Relaxed structures: In0.75Ga0.25As0.5625P0.4375/In0.3125Al0.6875As0.875P0.125 on InP(001)

Each layer is strained to the substrate's lattice, and an alloy is one quasirandom cell.

A superlattice of the two layers (Al15As36Ga6In27P12), relaxed in r2SCAN:
96
Lattice="8.3226 0 0 0 8.3226 0 0 0 34.594" pbc="T T T"
In 4.196 0.041 0.759
In 8.304 0.014 0.782
In 0.019 4.148 0.766
Ga 4.171 4.112 0.78
P 6.23 0.007 2.242
As 6.146 4.152 2.201
As 2.113 0.115 2.322
As 2.203 4.035 2.257
In 6.159 2.043 3.735
In 2.151 6.222 3.725
In 6.172 6.279 3.706
Ga 2.19 2.086 3.785
As 0.093 2.075 5.068
As 8.315 6.255 5.163
P 4.092 2.065 5.266
As 4.169 6.256 5.375
Ga 4.183 4.087 6.61
In 8.282 4.133 6.633
In 0.018 0.036 6.685
Ga 4.144 0.074 6.663
P 2.202 0.035 8.041
P 6.121 0.04 8.012
As 2.178 4.137 8.018
P 6.123 4.121 7.989
In 6.162 6.23 9.436
In 6.183 2.093 9.527
In 2.144 6.281 9.492
In 2.132 2.054 9.579
P 8.307 2.059 10.936
As 8.31 6.264 10.955
P 4.173 2.152 11.088
As 4.161 6.161 11.12
In 0.029 4.1 12.438
Ga 4.15 4.089 12.446
In 4.191 0.054 12.529
In 8.298 0.062 12.505
As 6.138 4.133 13.846
As 2.202 4.043 13.945
P 6.244 0.023 13.991
As 2.087 0.107 14.072
In 2.128 6.201 15.448
In 6.195 6.239 15.382
Ga 2.173 2.11 15.488
In 6.162 2.082 15.456
As 0.093 2.196 16.802
As 8.295 6.134 16.908
P 4.074 2.081 16.965
As 4.191 6.247 17.06
In 8.314 0.04 18.285
Al 4.157 0.067 18.312
Al 4.161 4.099 18.304
Al 8.316 4.128 18.28
As 2.056 4.162 19.606
As 2.165 0.001 19.717
As 6.26 4.036 19.651
As 6.148 0.118 19.765
In 2.057 2.112 21.215
Al 6.253 2.112 21.189
In 2.026 6.213 21.226
In 6.279 6.207 21.163
As 4.264 2.191 22.617
As 8.208 2.075 22.699
As 4.173 6.144 22.686
P 8.293 6.249 22.751
Al 8.295 4.199 24.014
In 4.214 0.021 24.083
Al 4.182 4.153 24.057
Al 8.258 8.285 24.054
As 2.078 4.158 25.364
As 6.241 4.17 25.401
As 1.971 0 25.464
P 6.351 8.316 25.494
Al 6.257 2.06 26.725
Al 6.25 6.263 26.738
Al 2.072 2.103 26.754
Al 2.08 6.216 26.768
As 4.174 2.069 28.096
As 8.315 2.179 28.062
As 8.306 6.147 28.081
As 4.185 6.253 28.114
Al 4.183 0.003 29.493
In 8.301 0.012 29.526
Al 4.189 4.158 29.463
Al 8.299 4.152 29.496
As 2.085 4.178 30.763
As 6.242 4.086 30.871
As 2.196 8.302 30.898
As 6.125 0.075 31.002
In 2.115 2.119 32.361
Al 6.211 2.122 32.359
In 2.071 6.199 32.427
In 6.253 6.199 32.452
As 8.225 2.078 33.755
As 4.265 2.194 33.854
P 0.019 6.244 33.916
As 4.146 6.127 33.998
